Relaxed structures: Fm-3m HoS(100) on P-4m2 Si3Ge(110) [diamond structure (100)]

2 cells of HoS(100) on 1 of Si3Ge(110), with [010] along [1-10]; the film is strained by +0.7% and +0.2% in the plane and +0.1% along its normal. The learned potential PET-MAD placed the film on the substrate, for up to three pairs of terminations. DFT then relaxed up to 6 Å on each side of the interface, with the rest of the substrate held and the rest of the film rigid, and the same atoms of each slab alone.

The interface (9 Ge, 4 H, 10 Ho, 10 S and 27 Si atoms), relaxed in r2SCAN+rVV10:
60
Lattice="5.4703 0 0 0 5.496 0 0 0 51.84" pbc="T T F"
H 3.181 0.549 6.715
H 4.9 2.248 6.71
Si 4.038 1.404 7.582
H 0.775 4.768 7.961
H 1.963 3.562 8.095
Ge 5.4 0.074 8.944
Si 2.776 2.713 9.002
Si 1.348 1.402 10.316
Si 4.125 4.102 10.316
Si 0.007 2.755 11.696
Ge 2.729 5.493 11.68
Si 4.098 1.408 13.051
Si 1.374 4.09 13.061
Ge 0 0 14.424
Si 2.735 2.748 14.424
Si 1.368 1.401 15.792
Si 4.103 4.095 15.792
Ge 2.735 0 17.159
Si 0 2.748 17.159
Si 4.103 1.401 18.527
Si 1.368 4.095 18.527
Ge 0 0 19.895
Si 2.735 2.748 19.895
Si 1.368 1.401 21.262
Si 4.103 4.095 21.262
Ge 2.735 0 22.63
Si 0 2.748 22.63
Si 4.103 1.401 23.997
Si 1.368 4.095 23.997
Ge 0 0 25.365
Si 2.735 2.748 25.365
Si 1.35 1.419 26.729
Si 4.113 4.078 26.749
Ge 2.713 0.004 28.059
Si 5.461 2.725 28.152
Si 4.067 1.341 29.518
Si 1.405 4.109 29.518
Si 2.723 2.744 30.921
Ge 0.09 0.148 30.977
Si 5.04 3.272 31.118
Ho 1.199 1.664 33.161
Ho 4.034 4.272 33.45
S 3.952 1.511 33.954
S 1.317 4.373 33.958
S 4.014 4.289 36.541
S 1.273 1.549 36.557
Ho 4.009 1.542 36.625
Ho 1.278 4.296 36.627
Ho 1.273 1.546 39.351
S 4.008 1.546 39.351
S 1.273 4.295 39.351
Ho 4.008 4.295 39.351
S 1.271 1.547 42.067
Ho 4.006 1.546 42.136
Ho 1.271 4.294 42.136
S 4.006 4.295 42.067
Ho 1.27 1.548 44.698
Ho 4.005 4.295 44.698
S 4.005 1.548 45.006
S 1.269 4.296 45.006

The strained slab of Fm-3m HoS(100) alone (10 Ho and 10 S atoms), relaxed in r2SCAN+rVV10:
20
Lattice="5.4703 0 0 0 5.496 0 0 0 25.6" pbc="T T F"
S 3.992 1.53 7.178
S 1.257 4.278 7.178
Ho 1.257 1.53 7.551
Ho 3.992 4.278 7.551
Ho 3.993 1.53 10.015
Ho 1.258 4.278 10.015
S 1.258 1.53 10.147
S 3.993 4.278 10.147
Ho 1.259 1.53 12.801
S 3.994 1.53 12.801
S 1.259 4.278 12.801
Ho 3.994 4.278 12.801
S 1.257 1.53 15.517
S 3.992 4.278 15.517
Ho 3.993 1.529 15.586
Ho 1.258 4.277 15.586
Ho 1.256 1.531 18.148
Ho 3.991 4.279 18.148
S 3.991 1.531 18.456
S 1.256 4.279 18.456
